Relaxed structures: AuGa2 with In on 4 of 14 Ga sites

The cell and atoms relaxed within their starting symmetry. The learned potential PET-MAD chose the sites of any additives.

The crystal (Au7Ga10In4), relaxed in r2SCAN:
{"group": "P-1", "cell": {"a": 7.642, "b": 7.656, "c": 7.659, "alpha": 99.87, "beta": 99.63, "gamma": 99.42}, "sites": [["Au", "1c", 0, 0.5, 0], ["Au", "2i", 0.1528, 0.0562, 0.2679], ["Au", "2i", 0.307, 0.6408, 0.5805], ["Au", "2i", 0.436, 0.2245, 0.8656], ["Ga", "2i", 0.1116, 0.1836, 0.9644], ["Ga", "2i", 0.2554, 0.7415, 0.2483], ["Ga", "2i", 0.3198, 0.5321, 0.8935], ["Ga", "2i", 0.3929, 0.3157, 0.5382], ["Ga", "2i", 0.4644, 0.1018, 0.1691], ["In", "2i", 0.0402, 0.3887, 0.3235], ["In", "2i", 0.1828, 0.9666, 0.6089]]}
